Relaxed crystal structures

Cu4PSe4I (I-4), relaxed in r2SCAN:
{"group": "I-4", "cell": {"a": 8.785, "c": 5.594}, "sites": [["P", "2a", 0, 0, 0], ["Cu", "8g", 0.3869, 0.7768, 0.9915], ["Se", "8g", 0.0881, 0.1969, 0.2325], ["I", "2d", 0, 0.5, 0.75]]}

Cu3PSe2S2 (Pmn21), relaxed in r2SCAN:
{"group": "Pmn2_1", "cell": {"a": 7.512, "b": 6.452, "c": 6.175}, "sites": [["Cu", "4b", 0.2471, 0.3056, 0], ["Cu", "2a", 0, 0.135, 0.5182], ["P", "2a", 0, 0.8328, 0.0093], ["S", "2a", 0, 0.8209, 0.3496], ["S", "2a", 0, 0.1353, 0.8857], ["Se", "4b", 0.2551, 0.3328, 0.3859]]}

Cu6P2Se5S3 (Pm), relaxed in r2SCAN:
{"group": "Pm", "cell": {"a": 6.521, "b": 7.549, "c": 6.215, "beta": 90.29}, "sites": [["Cu", "2c", 0.317, 0.2614, 0], ["Cu", "2c", 0.6948, 0.254, 0.496], ["Cu", "1a", 0.1344, 0, 0.4917], ["Cu", "1b", 0.864, 0.5, 0.0166], ["P", "1a", 0.825, 0, 0.0071], ["P", "1b", 0.1671, 0.5, 0.5059], ["S", "1a", 0.815, 0, 0.3457], ["S", "1b", 0.1725, 0.5, 0.8445], ["Se", "1a", 0.1459, 0, 0.8764], ["S", "1b", 0.8662, 0.5, 0.3822], ["Se", "2c", 0.3343, 0.2576, 0.3818], ["Se", "2c", 0.6678, 0.2469, 0.8807]]}

Cu3PSe2S2 (Pc), relaxed in r2SCAN:
{"group": "Pn", "cell": {"a": 7.438, "b": 6.511, "c": 6.184, "beta": 89.68}, "sites": [["Cu", "2a", 0.26, 0.3415, 0], ["Cu", "2a", 0.7387, 0.312, 0.0254], ["Cu", "2a", 0.9891, 0.143, 0.4939], ["P", "2a", 0.0051, 0.8218, 0.0104], ["S", "2a", -0.0012, 0.8211, 0.35], ["Se", "2a", 0.0011, 0.1447, 0.8821], ["Se", "2a", 0.2564, 0.3411, 0.386], ["S", "2a", 0.7373, 0.3258, 0.3894]]}

Cu3PSe2S2 (C2), relaxed in r2SCAN:
{"group": "I2", "cell": {"a": 5.344, "b": 5.336, "c": 10.506, "beta": 89.22}, "sites": [["P", "2a", 0, 0.974, 0], ["Cu", "2b", 0.5, 0.5067, 0], ["Cu", "4c", 0.9697, 0.4909, 0.2498], ["Se", "4c", 0.236, 0.2229, 0.1256], ["S", "4c", 0.7656, 0.7523, 0.1175]]}
